Relaxed point defects in SmBN2 (R-3c)

Each is one defect in a periodic cell, named by the atoms that it adds and removes. Nearby atoms may have rearranged, and its site needn't be the most stable one. Unless it was free, the lattice is the bulk crystal's, which may come from another functional.

One N vacancy (B24N47Sm24, charge +1), loosely relaxed in r2SCAN:
95
Lattice="5.9983 -3.4631 -9.0838 0 6.9263 -9.0838 5.9983 3.4631 9.0838" pbc="T T T"
N 5.26 2.175 -13.066
B 6.723 2.207 -13.062
B 4.559 3.46 -13.053
N 7.491 3.455 -13.052
B 6.73 4.707 -13.055
N 5.266 4.744 -13.04
Sm 5.445 0 -11.928
Sm 9.282 4.735 -11.944
Sm 3.276 5.657 -11.917
N 8.906 3.487 -9.664
N 4.537 0.946 -9.648
B 5.269 2.225 -9.64
N 6.734 2.194 -9.634
N 4.507 3.477 -9.634
B 7.434 3.482 -9.641
B 5.26 4.733 -9.601
N 6.723 4.766 -9.616
N 4.518 6.016 -9.558
Sm 6.544 0.002 -8.531
Sm 2.713 4.701 -8.5
Sm 8.737 5.682 -8.529
N 0.764 5.657 -7.458
B 5.284 -2.215 -7.358
N 4.563 -0.943 -7.376
Sm 3.27 1.252 -7.387
Sm 9.258 2.217 -7.392
N 10.557 4.404 -7.386
B 11.28 5.676 -7.399
B 1.43 6.925 -7.382
Sm 5.541 6.928 -7.385
N 10.533 6.924 -7.372
N 6.765 -2.196 -7.306
N 7.45 0.93 -6.258
B 4.548 3.459 -6.255
N 5.245 4.749 -6.28
B 6.717 4.708 -6.254
N 7.464 5.98 -6.253
N 5.247 2.174 -6.234
B 6.712 2.205 -6.242
N 3.078 3.461 -6.239
N 7.471 3.457 -6.235
N 4.516 7.834 -5.202
N 2.907 -0.017 -5.108
Sm 5.451 -0.007 -5.113
N 10.536 2.513 -5.115
Sm 9.271 4.713 -5.11
Sm 3.31 5.63 -5.024
N 7.463 -0.942 -3.98
Sm 8.719 1.257 -3.985
Sm 2.719 2.203 -3.993
N 1.455 4.392 -3.981
Sm 6.557 6.929 -3.973
N 9.083 6.923 -3.973
N 4.542 0.934 -2.833
B 5.28 2.211 -2.842
N 6.74 2.177 -2.84
N 4.512 3.459 -2.824
B 7.444 3.463 -2.842
N 8.913 3.465 -2.844
B 5.28 4.71 -2.831
N 6.74 4.747 -2.841
N 4.543 5.987 -2.847
N 1.494 0.01 -1.713
Sm 6.555 -0.016 -1.716
N 9.085 -0.002 -1.704
B 10.558 0.006 -1.7
B 0.729 1.258 -1.699
N 11.263 1.29 -1.682
N 1.459 2.537 -1.706
Sm 2.713 4.73 -1.695
Sm 8.723 5.671 -1.699
N 7.461 7.87 -1.701
N 5.265 9.111 -1.713
B 6.729 9.148 -1.706
Sm 3.321 1.304 -0.673
Sm 9.265 2.215 -0.584
Sm 5.453 6.936 -0.57
N 7.471 3.474 0.545
N 7.46 0.951 0.569
N 5.242 2.184 0.617
B 6.715 2.222 0.576
N 3.078 3.465 0.561
B 4.549 3.474 0.587
B 6.715 4.726 0.564
N 5.251 4.758 0.572
N 7.454 6.001 0.571
Sm 8.734 1.249 2.846
Sm 2.716 2.235 2.814
Sm 6.544 6.911 2.837
B 5.259 2.191 3.928
N 6.722 2.159 3.936
N 4.507 3.444 3.978
B 7.433 3.444 3.958
B 5.269 4.699 3.967
N 6.734 4.731 3.955

One N vacancy (B24N47Sm24, charge +2, atomic moments summing to 0.5 μB), loosely relaxed in r2SCAN:
95
Lattice="5.9983 -3.4631 -9.0838 0 6.9263 -9.0838 5.9983 3.4631 9.0838" pbc="T T T"
N 5.263 2.177 -13.072
B 6.727 2.208 -13.079
B 4.56 3.46 -13.055
N 7.495 3.458 -13.097
B 6.73 4.708 -13.073
N 5.265 4.746 -13.044
Sm 5.456 -0.001 -11.931
Sm 9.277 4.737 -11.941
Sm 3.267 5.649 -11.919
N 8.899 3.496 -9.667
N 4.542 0.953 -9.649
B 5.269 2.233 -9.642
N 6.733 2.202 -9.637
N 4.504 3.483 -9.627
B 7.426 3.492 -9.643
B 5.255 4.743 -9.583
N 6.717 4.778 -9.612
N 4.506 6.028 -9.523
Sm 6.545 0.024 -8.541
Sm 2.716 4.644 -8.525
Sm 8.736 5.69 -8.54
B 5.264 -2.203 -7.378
N 6.778 -2.171 -7.354
N 4.569 -0.94 -7.376
Sm 3.277 1.242 -7.388
Sm 9.257 2.221 -7.39
N 10.561 4.4 -7.387
N 0.777 5.632 -7.408
B 11.26 5.662 -7.38
B 1.249 6.924 -7.38
Sm 5.572 6.923 -7.385
N 10.545 6.924 -7.373
N 7.454 0.926 -6.252
B 4.554 3.456 -6.263
N 5.25 4.747 -6.281
B 6.723 4.705 -6.255
N 7.477 5.973 -6.253
N 5.253 2.17 -6.242
B 6.717 2.205 -6.24
N 3.082 3.457 -6.246
N 7.476 3.453 -6.231
N 4.504 7.823 -5.237
N 2.898 -0.024 -5.101
Sm 5.445 0.013 -5.096
N 10.541 2.506 -5.113
Sm 9.274 4.703 -5.099
Sm 3.334 5.601 -4.982
N 7.464 -0.939 -3.988
Sm 8.725 1.272 -3.973
Sm 2.713 2.207 -4.003
N 1.46 4.39 -3.981
Sm 6.564 6.922 -3.973
N 9.083 6.922 -3.97
N 4.541 5.984 -2.852
N 4.541 0.935 -2.837
B 5.282 2.212 -2.847
N 6.739 2.177 -2.846
N 4.511 3.457 -2.82
B 7.444 3.462 -2.841
N 8.915 3.465 -2.843
B 5.281 4.707 -2.826
N 6.738 4.746 -2.833
N 1.5 0.008 -1.667
Sm 6.561 -0.016 -1.718
N 9.085 0.001 -1.711
B 10.561 0.008 -1.698
B 0.734 1.26 -1.679
N 11.268 1.291 -1.673
N 1.466 2.54 -1.704
Sm 2.706 4.739 -1.689
Sm 8.734 5.66 -1.719
N 7.461 7.868 -1.697
N 5.264 9.111 -1.706
B 6.73 9.148 -1.688
Sm 3.353 1.329 -0.722
Sm 9.266 2.224 -0.589
Sm 5.446 6.914 -0.597
N 7.477 3.479 0.543
N 7.472 0.959 0.57
N 5.246 2.186 0.621
B 6.721 2.228 0.577
N 3.082 3.467 0.566
B 4.554 3.477 0.597
B 6.719 4.726 0.562
N 5.256 4.763 0.583
N 7.459 6.003 0.565
Sm 2.722 2.296 2.838
Sm 6.545 6.887 2.844
Sm 8.739 1.25 2.855
N 6.715 2.146 3.931
B 5.253 2.181 3.912
N 4.502 3.437 3.975
B 7.424 3.435 3.962
B 5.268 4.69 3.973
N 6.731 4.724 3.964

One Sm vacancy (B24N48Sm23, charge -3), loosely relaxed in r2SCAN:
95
Lattice="5.9983 -3.4631 -9.0838 0 6.9263 -9.0838 5.9983 3.4631 9.0838" pbc="T T T"
N 5.278 2.182 -13.059
B 6.745 2.226 -13.07
B 4.551 3.461 -13.076
N 7.479 3.485 -13.082
N 5.243 4.744 -13.126
B 6.708 4.731 -13.085
Sm 3.206 5.668 -12.015
Sm 5.487 0.007 -11.924
Sm 9.203 4.714 -11.835
N 4.438 5.871 -9.901
N 6.726 4.705 -9.795
N 4.556 0.898 -9.663
N 6.742 2.133 -9.689
B 7.432 3.428 -9.693
B 5.244 4.671 -9.748
B 5.285 2.165 -9.636
N 4.525 3.398 -9.557
N 8.898 3.427 -9.615
Sm 6.579 -0.046 -8.515
Sm 2.759 4.748 -8.533
Sm 8.58 5.621 -8.401
B 5.229 -2.213 -7.363
N 4.523 -0.928 -7.394
Sm 3.317 1.308 -7.403
Sm 9.312 2.155 -7.372
N 10.521 4.386 -7.372
N 0.691 5.642 -7.422
B 11.226 5.671 -7.402
B 1.391 6.924 -7.386
N 2.845 6.926 -7.388
N 10.463 6.923 -7.378
N 6.691 -2.184 -7.349
N 7.508 3.477 -6.357
N 7.461 0.937 -6.288
B 6.746 2.225 -6.292
N 5.286 2.209 -6.244
N 3.131 3.511 -6.248
B 6.76 4.751 -6.215
N 7.574 5.964 -6.205
B 4.612 3.515 -6.14
N 5.337 4.77 -5.948
N 2.901 0.037 -5.159
Sm 3.334 5.777 -5.222
Sm 5.471 0.013 -5.09
N 10.556 2.56 -5.103
Sm 9.311 4.709 -5.112
N 4.441 7.977 -4.87
Sm 6.459 6.827 -4.176
N 7.448 -0.926 -3.996
Sm 2.748 2.238 -3.973
N 1.488 4.423 -3.982
Sm 8.721 1.218 -3.938
N 9.083 6.888 -3.932
N 4.546 0.944 -2.906
B 5.276 2.212 -2.875
N 6.739 2.178 -2.889
N 4.527 3.462 -2.842
B 7.445 3.463 -2.846
N 8.917 3.466 -2.847
B 5.278 4.712 -2.813
N 6.741 4.747 -2.803
N 4.548 5.98 -2.782
N 9.084 0.035 -1.751
N 1.48 -0.019 -1.705
B 10.551 0.002 -1.692
B 0.747 1.239 -1.705
N 11.277 1.283 -1.709
N 1.488 2.506 -1.706
Sm 2.754 4.689 -1.708
Sm 8.722 5.707 -1.743
N 7.446 7.853 -1.69
B 6.707 9.122 -1.689
N 5.242 9.109 -1.643
Sm 6.462 0.091 -1.51
Sm 9.304 2.219 -0.576
Sm 5.458 6.917 -0.595
Sm 3.336 1.142 -0.462
N 5.338 2.156 0.263
N 7.574 0.963 0.521
B 6.76 2.176 0.528
B 4.613 3.41 0.458
N 3.132 3.409 0.57
N 5.287 4.717 0.564
B 6.747 4.703 0.604
N 7.463 5.991 0.597
N 7.508 3.452 0.661
Sm 8.586 1.3 2.719
Sm 2.754 2.18 2.848
Sm 6.58 6.966 2.832
N 4.526 3.523 3.883
B 7.434 3.495 4.001
B 5.288 4.757 3.952
N 6.746 4.79 3.993
N 6.728 2.218 4.106
B 5.246 2.253 4.064

One Sm vacancy (B24N48Sm23, charge -2, atomic moments summing to 0.7 μB), loosely relaxed in r2SCAN:
95
Lattice="5.9983 -3.4631 -9.0838 0 6.9263 -9.0838 5.9983 3.4631 9.0838" pbc="T T T"
N 5.276 2.18 -13.075
B 6.743 2.231 -13.077
B 4.551 3.461 -13.095
N 7.476 3.491 -13.09
N 5.235 4.748 -13.137
B 6.701 4.734 -13.087
Sm 3.204 5.674 -12.005
Sm 5.481 0.007 -11.917
Sm 9.2 4.715 -11.844
N 4.443 5.865 -9.901
N 6.728 4.702 -9.793
N 4.55 0.893 -9.665
N 6.742 2.127 -9.692
B 7.431 3.424 -9.696
B 5.247 4.661 -9.749
B 5.285 2.159 -9.64
N 4.522 3.392 -9.566
N 8.899 3.422 -9.621
Sm 6.58 -0.041 -8.517
Sm 2.756 4.739 -8.538
Sm 8.623 5.619 -8.443
B 5.235 -2.214 -7.367
N 6.696 -2.18 -7.352
N 4.522 -0.932 -7.391
Sm 3.315 1.306 -7.394
Sm 9.32 2.16 -7.37
N 10.518 4.391 -7.376
N 0.696 5.639 -7.426
B 11.233 5.673 -7.403
B 1.392 6.925 -7.388
N 2.846 6.926 -7.388
N 10.467 6.924 -7.383
N 7.516 3.483 -6.359
N 7.465 0.944 -6.279
B 6.75 2.231 -6.291
N 3.132 3.516 -6.253
N 5.29 2.214 -6.249
B 4.607 3.513 -6.16
B 6.753 4.744 -6.233
N 7.546 5.977 -6.246
N 5.337 4.773 -5.97
N 2.903 0.041 -5.156
Sm 3.332 5.783 -5.216
Sm 5.462 0.026 -5.083
N 10.548 2.564 -5.101
Sm 9.311 4.695 -5.114
N 4.446 7.983 -4.867
Sm 6.459 6.847 -4.152
N 7.437 -0.92 -3.979
Sm 2.744 2.236 -3.97
N 1.486 4.427 -3.981
N 9.08 6.892 -3.965
Sm 8.729 1.219 -3.922
N 4.548 0.943 -2.895
B 5.278 2.213 -2.868
N 6.741 2.175 -2.881
N 4.527 3.461 -2.839
B 7.444 3.461 -2.847
N 8.917 3.464 -2.846
B 5.279 4.711 -2.818
N 6.742 4.747 -2.815
N 4.55 5.98 -2.784
N 1.477 -0.021 -1.699
N 9.079 0.031 -1.706
B 10.549 0.002 -1.673
B 0.744 1.237 -1.701
N 11.272 1.284 -1.701
N 1.487 2.503 -1.705
Sm 2.752 4.688 -1.707
Sm 8.716 5.698 -1.748
N 7.436 7.849 -1.71
B 6.703 9.122 -1.693
N 5.236 9.106 -1.639
Sm 6.459 0.073 -1.536
Sm 9.315 2.227 -0.564
Sm 5.459 6.913 -0.591
Sm 3.325 1.137 -0.463
N 5.342 2.152 0.279
B 6.759 2.19 0.535
B 4.608 3.411 0.48
N 7.545 0.953 0.563
N 3.136 3.4 0.583
N 7.521 3.453 0.641
N 5.29 4.711 0.562
B 6.751 4.7 0.594
N 7.466 5.986 0.587
Sm 8.634 1.289 2.774
Sm 6.578 6.968 2.839
Sm 2.754 2.178 2.863
N 4.524 3.529 3.893
B 7.433 3.5 4
B 5.287 4.763 3.954
N 6.745 4.796 3.988
N 6.732 2.22 4.101
B 5.25 2.261 4.065

One B vacancy (B23N48Sm24, charge -3), loosely relaxed in r2SCAN:
95
Lattice="5.9983 -3.4631 -9.0838 0 6.9263 -9.0838 5.9983 3.4631 9.0838" pbc="T T T"
N 5.279 2.179 -13.061
B 6.743 2.207 -13.046
N 7.51 3.449 -13.02
B 4.579 3.468 -13.041
N 5.301 4.741 -12.97
B 6.757 4.703 -13.004
Sm 5.448 0.008 -11.917
Sm 9.314 4.699 -11.901
Sm 3.322 5.688 -11.937
N 4.55 0.945 -9.673
B 5.288 2.219 -9.652
N 4.521 3.462 -9.655
B 5.273 4.71 -9.663
N 4.563 5.983 -9.728
N 6.758 2.182 -9.636
B 7.455 3.469 -9.638
N 8.926 3.478 -9.644
N 6.74 4.744 -9.631
Sm 6.518 -0.048 -8.546
Sm 2.68 4.87 -8.463
Sm 8.672 5.689 -8.488
N 0.549 5.225 -7.821
N 4.334 -0.956 -7.505
Sm 3.239 1.253 -7.398
Sm 9.242 2.202 -7.357
B 11.223 5.611 -7.447
N 3.166 6.944 -7.401
Sm 5.474 6.941 -7.37
N 10.554 6.923 -7.373
B 5.222 -2.151 -7.308
N 10.336 4.413 -7.256
N 6.543 -1.763 -6.932
N 7.489 0.996 -6.176
N 5.243 2.165 -6.248
B 6.711 2.228 -6.203
N 3.072 3.473 -6.242
B 4.544 3.457 -6.247
N 7.46 3.478 -6.212
N 5.256 4.739 -6.232
B 6.709 4.723 -6.216
N 7.452 5.992 -6.205
Sm 5.519 -0.163 -5.31
Sm 3.291 5.709 -5.152
N 2.923 -0.018 -5.126
N 10.551 2.513 -5.085
Sm 9.243 4.733 -5.076
N 4.558 7.861 -5.035
Sm 8.715 1.222 -4.014
Sm 2.765 2.191 -3.976
N 1.465 4.392 -3.985
N 9.113 6.949 -3.988
N 7.485 -0.955 -3.924
Sm 6.542 6.957 -3.913
B 5.297 4.717 -2.866
N 6.768 4.745 -2.898
N 4.55 5.972 -2.863
N 4.555 0.945 -2.829
B 5.297 2.203 -2.824
N 6.768 2.18 -2.79
N 4.546 3.46 -2.846
B 7.465 3.463 -2.843
N 8.933 3.464 -2.841
N 1.511 0.022 -1.775
Sm 6.539 -0.033 -1.759
N 7.487 7.885 -1.753
N 5.302 9.112 -1.795
B 6.759 9.154 -1.769
N 9.114 -0.028 -1.68
B 10.578 -0.006 -1.718
B 0.743 1.261 -1.724
N 11.276 1.286 -1.697
N 1.464 2.539 -1.694
Sm 2.778 4.719 -1.681
Sm 8.711 5.702 -1.659
Sm 9.245 2.193 -0.6
Sm 3.283 1.197 -0.501
Sm 5.525 7.102 -0.361
N 7.45 0.936 0.527
N 5.258 2.188 0.538
B 6.709 2.206 0.524
N 7.459 3.454 0.508
B 6.709 4.701 0.512
N 7.488 5.934 0.498
N 3.07 3.447 0.572
B 4.543 3.467 0.563
N 5.24 4.761 0.561
Sm 8.681 1.233 2.818
Sm 2.665 2.053 2.804
Sm 6.524 6.97 2.876
N 6.733 2.174 3.933
B 7.451 3.45 3.945
N 6.757 4.736 3.941
B 5.267 2.21 3.982
N 4.519 3.458 3.984
B 5.288 4.702 3.972

One B vacancy (B23N48Sm24, charge -2, atomic moments summing to 0.7 μB), loosely relaxed in r2SCAN:
95
Lattice="5.9983 -3.4631 -9.0838 0 6.9263 -9.0838 5.9983 3.4631 9.0838" pbc="T T T"
N 5.266 2.175 -13.062
B 4.569 3.464 -13.058
B 6.731 2.211 -13.045
N 7.497 3.455 -13.017
N 5.283 4.741 -13.024
B 6.743 4.707 -13.023
Sm 5.443 0 -11.925
Sm 9.305 4.701 -11.896
Sm 3.309 5.679 -11.921
N 4.55 0.949 -9.653
B 5.283 2.228 -9.652
N 4.515 3.471 -9.657
B 7.452 3.471 -9.653
B 5.271 4.718 -9.663
N 4.562 5.997 -9.708
N 6.753 2.186 -9.649
N 8.922 3.476 -9.65
N 6.738 4.747 -9.648
Sm 6.549 -0.007 -8.568
Sm 2.666 4.874 -8.468
Sm 8.654 5.681 -8.488
N 0.541 5.214 -7.828
B 11.212 5.577 -7.462
N 4.48 -0.958 -7.426
Sm 3.26 1.267 -7.392
Sm 9.241 2.206 -7.367
Sm 5.469 6.948 -7.363
N 10.543 6.894 -7.399
N 3.116 7.002 -7.389
B 5.256 -2.232 -7.347
N 10.324 4.391 -7.262
N 6.624 -1.92 -7.091
N 7.45 0.958 -6.223
N 5.229 2.174 -6.222
B 6.695 2.215 -6.215
N 3.065 3.48 -6.245
B 4.535 3.469 -6.238
N 7.454 3.46 -6.212
N 5.248 4.747 -6.238
B 6.704 4.713 -6.219
N 7.451 5.982 -6.216
Sm 5.479 -0.087 -5.2
N 2.92 -0.016 -5.128
N 10.544 2.512 -5.075
Sm 9.234 4.719 -5.072
Sm 3.27 5.72 -5.146
N 4.553 7.869 -5.049
Sm 8.717 1.231 -3.993
Sm 2.75 2.196 -3.979
N 1.458 4.398 -3.98
N 9.102 6.946 -3.993
N 7.472 -0.947 -3.94
Sm 6.542 6.955 -3.924
N 4.567 0.93 -2.871
B 5.294 4.71 -2.864
N 6.766 4.742 -2.892
N 4.55 5.97 -2.871
B 5.297 2.2 -2.84
N 6.764 2.175 -2.806
N 4.54 3.452 -2.838
B 7.461 3.46 -2.835
N 8.929 3.454 -2.816
N 1.51 0.025 -1.769
N 5.294 9.116 -1.791
B 6.752 9.158 -1.765
Sm 6.552 -0.017 -1.732
N 9.11 -0.007 -1.693
B 10.578 0.001 -1.715
B 0.741 1.264 -1.716
N 11.276 1.293 -1.677
N 1.464 2.543 -1.693
Sm 2.782 4.731 -1.705
Sm 8.711 5.699 -1.66
N 7.477 7.885 -1.749
Sm 9.261 2.202 -0.586
Sm 3.272 1.215 -0.495
Sm 5.523 7.084 -0.379
N 5.264 2.189 0.544
B 6.729 4.699 0.537
N 7.506 5.932 0.506
N 7.456 0.934 0.552
B 6.719 2.206 0.551
N 7.481 3.445 0.552
N 3.085 3.466 0.565
B 4.559 3.475 0.564
N 5.261 4.764 0.579
Sm 8.703 1.227 2.842
Sm 2.717 2.125 2.812
Sm 6.518 6.967 2.875
N 6.739 2.171 3.932
B 7.449 3.451 3.947
B 5.275 2.213 3.983
N 4.522 3.461 3.99
B 5.287 4.706 3.981
N 6.754 4.737 3.954

One interstitial N atom (B24N49Sm24, charge +1, atomic moments summing to 1.5 μB), loosely relaxed in r2SCAN:
97
Lattice="5.9983 -3.4631 -9.0838 0 6.9263 -9.0838 5.9983 3.4631 9.0838" pbc="T T T"
N 5.281 2.187 -13.081
B 6.745 2.209 -13.074
N 7.526 3.446 -13.059
B 6.76 4.698 -13.059
B 4.578 3.472 -13.05
N 5.298 4.749 -13.01
Sm 9.312 4.76 -11.969
Sm 3.271 5.679 -11.956
Sm 5.44 0.007 -11.937
N 4.525 0.962 -9.668
N 4.526 6.018 -9.661
B 5.262 2.234 -9.643
N 6.726 2.208 -9.619
N 4.501 3.484 -9.65
B 7.425 3.495 -9.618
N 8.893 3.498 -9.645
B 5.254 4.742 -9.639
N 6.712 4.781 -9.583
Sm 6.493 -0.015 -8.559
Sm 2.687 4.651 -8.574
Sm 8.724 5.701 -8.57
N 2.607 7.209 -7.875
N 0.641 5.697 -7.554
B 1.111 7.03 -7.557
N 4.403 -0.921 -7.415
Sm 3.244 1.247 -7.391
Sm 9.253 2.245 -7.397
N 10.496 4.407 -7.372
B 11.183 5.687 -7.398
Sm 5.576 6.836 -7.428
B 5.114 -2.175 -7.337
N 10.417 6.93 -7.33
N 6.567 -2.105 -7.242
N 3.222 6.493 -7.015
N 7.469 0.901 -6.265
N 5.271 2.136 -6.284
B 6.733 2.175 -6.233
N 3.101 3.435 -6.217
B 4.577 3.424 -6.245
N 7.502 3.415 -6.153
N 5.299 4.698 -6.186
B 6.75 4.668 -6.189
N 7.473 5.956 -6.25
Sm 5.44 -0.055 -5.169
N 2.904 -0.001 -5.12
N 10.557 2.539 -5.123
Sm 9.298 4.749 -5.137
N 4.544 7.861 -5.076
Sm 3.415 5.536 -4.887
N 7.484 -0.944 -4.007
Sm 8.72 1.299 -4.022
Sm 2.715 2.199 -4.022
N 1.456 4.381 -3.984
Sm 6.57 6.932 -3.955
N 9.103 6.937 -3.967
N 4.582 0.943 -2.936
B 5.306 2.222 -2.889
N 8.925 3.484 -2.862
N 6.763 2.193 -2.834
N 4.517 3.465 -2.812
B 7.459 3.479 -2.84
B 5.299 4.716 -2.759
N 6.75 4.756 -2.806
N 4.574 5.995 -2.748
N 1.5 0.047 -1.77
Sm 6.565 -0.05 -1.803
N 9.084 0.021 -1.727
B 10.558 0.035 -1.69
B 0.729 1.286 -1.701
N 1.449 2.571 -1.708
Sm 8.739 5.676 -1.745
N 7.458 7.898 -1.721
N 5.267 9.145 -1.694
B 6.732 9.184 -1.725
N 11.263 1.321 -1.643
Sm 2.699 4.745 -1.646
Sm 3.406 1.391 -0.792
Sm 9.216 2.236 -0.615
Sm 5.447 6.973 -0.556
N 7.438 0.958 0.548
B 6.686 2.228 0.587
N 3.065 3.491 0.553
B 4.536 3.488 0.612
N 7.44 3.481 0.551
B 6.696 4.737 0.562
N 5.237 4.776 0.577
N 7.442 6.013 0.56
N 5.218 2.191 0.67
Sm 8.647 1.269 2.826
Sm 2.738 2.261 2.814
Sm 6.547 6.961 2.845
B 5.279 4.724 3.944
N 6.742 4.757 3.928
B 5.27 2.213 3.98
N 6.73 2.185 3.999
N 4.514 3.469 3.954
B 7.435 3.466 3.965

One interstitial N atom (B24N49Sm24, charge -1), loosely relaxed in r2SCAN:
97
Lattice="5.9983 -3.4631 -9.0838 0 6.9263 -9.0838 5.9983 3.4631 9.0838" pbc="T T T"
N 5.268 2.185 -13.053
B 6.733 2.201 -13.032
B 4.575 3.472 -13.03
N 5.304 4.743 -12.978
B 6.766 4.689 -13.004
N 7.513 3.427 -12.93
Sm 5.429 -0.006 -11.969
Sm 9.338 4.763 -11.975
Sm 3.251 5.688 -11.995
N 4.532 0.956 -9.662
N 4.547 6.006 -9.729
B 5.268 2.227 -9.611
N 6.735 2.2 -9.574
N 4.506 3.478 -9.615
B 7.432 3.486 -9.592
N 8.897 3.494 -9.64
B 5.259 4.73 -9.65
N 6.716 4.771 -9.557
Sm 6.516 -0.082 -8.587
Sm 8.732 5.713 -8.58
Sm 2.711 4.809 -8.5
N 2.482 7.216 -8.126
B 1.145 7.031 -7.558
N 0.615 5.686 -7.473
Sm 5.524 6.766 -7.48
N 4.396 -0.941 -7.442
Sm 3.27 1.271 -7.416
Sm 9.22 2.229 -7.441
N 10.472 4.392 -7.373
B 11.173 5.674 -7.352
B 5.107 -2.199 -7.284
N 10.39 6.909 -7.28
N 6.539 -2.122 -7.12
N 3.221 6.671 -7.012
N 7.465 0.892 -6.288
N 5.264 2.134 -6.245
B 6.727 2.16 -6.224
N 3.103 3.437 -6.216
B 4.576 3.425 -6.206
B 6.754 4.658 -6.161
N 7.474 5.945 -6.234
N 7.503 3.398 -6.128
N 5.31 4.693 -6.14
Sm 5.483 -0.124 -5.233
N 2.924 0.012 -5.16
Sm 9.307 4.755 -5.155
N 10.553 2.533 -5.13
Sm 3.333 5.617 -5.031
N 4.585 7.883 -4.968
Sm 8.689 1.271 -4.1
N 7.495 -0.961 -3.987
Sm 2.753 2.216 -4.049
N 1.439 4.378 -4.007
Sm 6.563 6.896 -3.979
N 9.104 6.936 -3.97
N 4.62 0.925 -2.986
B 5.327 2.207 -2.885
N 8.937 3.493 -2.871
N 6.788 2.191 -2.807
N 4.533 3.444 -2.783
B 7.474 3.481 -2.829
B 5.296 4.711 -2.752
N 6.754 4.75 -2.784
N 4.579 5.99 -2.738
N 1.478 0.068 -1.903
Sm 6.567 -0.067 -1.832
B 6.729 9.198 -1.756
N 9.084 0.031 -1.712
B 10.553 0.051 -1.66
B 0.725 1.296 -1.748
N 1.44 2.583 -1.741
Sm 2.679 4.773 -1.727
Sm 8.745 5.727 -1.725
N 7.452 7.916 -1.736
N 11.261 1.338 -1.612
N 5.262 9.168 -1.642
Sm 3.396 1.394 -0.82
Sm 9.184 2.255 -0.642
Sm 5.469 6.976 -0.558
N 7.426 0.964 0.534
N 3.067 3.516 0.485
B 6.667 2.224 0.611
B 4.529 3.502 0.597
N 7.432 3.475 0.593
B 6.701 4.743 0.59
N 5.245 4.784 0.601
N 7.45 6.013 0.565
N 5.195 2.196 0.704
Sm 2.849 2.088 2.687
Sm 8.595 1.281 2.776
Sm 6.544 6.946 2.812
N 6.749 4.767 3.938
N 4.529 3.465 3.977
B 7.457 3.484 3.976
B 5.286 4.722 3.951
B 5.299 2.225 4.052
N 6.763 2.207 4.062

One interstitial N atom (B24N49Sm24, charge -3), loosely relaxed in r2SCAN:
97
Lattice="5.9983 -3.4631 -9.0838 0 6.9263 -9.0838 5.9983 3.4631 9.0838" pbc="T T T"
N 7.502 3.48 -13.1
B 6.745 4.728 -13.065
B 6.734 2.233 -13.037
B 4.58 3.499 -12.973
N 5.29 4.78 -12.96
N 5.275 2.222 -12.924
Sm 5.465 0.025 -11.933
Sm 9.294 4.782 -11.889
Sm 3.302 5.686 -11.888
N 6.773 4.763 -9.676
N 4.567 0.95 -9.649
B 5.316 2.214 -9.634
N 6.779 2.189 -9.629
N 4.556 3.462 -9.622
B 7.483 3.487 -9.639
N 8.951 3.484 -9.646
B 5.312 4.718 -9.646
N 4.552 5.982 -9.63
Sm 6.511 -0.066 -8.509
Sm 2.768 4.676 -8.481
Sm 8.866 5.797 -8.497
B 5.13 -2.481 -7.714
N 6.711 -2.277 -7.587
N 4.494 -1.007 -7.402
Sm 3.271 1.18 -7.379
Sm 9.281 2.195 -7.363
N 10.596 4.316 -7.375
N 0.769 5.573 -7.379
B 1.439 6.881 -7.435
N 2.922 6.899 -7.376
Sm 5.479 6.92 -7.366
B 11.304 5.59 -7.172
N 10.547 6.724 -6.691
N 7.452 0.914 -6.288
N 5.272 2.154 -6.254
B 6.739 2.197 -6.253
B 4.566 3.431 -6.252
N 5.26 4.716 -6.269
N 3.102 3.425 -6.233
N 7.496 3.455 -6.23
B 6.73 4.704 -6.217
N 7.426 5.993 -6.16
N 10.595 2.529 -5.153
Sm 9.357 4.819 -5.182
N 2.935 -0.012 -5.077
Sm 5.461 -0.019 -5.12
Sm 3.288 5.66 -5.088
N 4.542 7.87 -5.137
N 7.479 -0.935 -4.058
N 1.473 4.42 -3.995
Sm 8.836 1.244 -3.913
Sm 2.738 2.196 -3.941
Sm 6.56 6.985 -3.927
N 9.107 6.954 -3.881
B 5.307 2.224 -2.86
N 6.77 2.2 -2.873
N 4.542 3.478 -2.875
B 7.474 3.491 -2.885
N 8.936 3.518 -2.906
N 4.569 0.954 -2.847
B 5.297 4.731 -2.849
N 6.756 4.77 -2.834
N 4.551 5.993 -2.846
N 11.261 1.321 -2.081
N 9.028 0.003 -1.855
B 0.704 1.281 -1.876
N 1.478 0.031 -1.795
N 5.289 9.086 -1.783
B 6.726 9.15 -1.751
Sm 6.583 0.007 -1.694
N 1.491 2.539 -1.743
Sm 2.759 4.713 -1.661
Sm 8.765 5.677 -1.73
N 7.506 7.889 -1.669
B 10.589 0.078 -1.434
Sm 9.297 2.194 -0.577
Sm 3.198 1.223 -0.507
Sm 5.488 6.99 -0.525
N 10.537 0.366 0.079
N 5.245 2.164 0.547
B 4.549 3.448 0.538
N 5.25 4.734 0.501
B 6.718 4.698 0.536
N 7.435 0.927 0.57
B 6.71 2.197 0.561
N 3.081 3.45 0.551
N 7.463 3.449 0.569
N 7.476 5.961 0.563
Sm 2.672 2.178 2.849
Sm 6.613 6.871 2.828
Sm 8.811 1.232 2.879
N 4.532 3.472 3.839
B 5.282 2.215 3.914
B 5.309 4.712 3.905
N 6.78 4.724 3.905
N 6.746 2.172 3.951
B 7.465 3.442 3.957
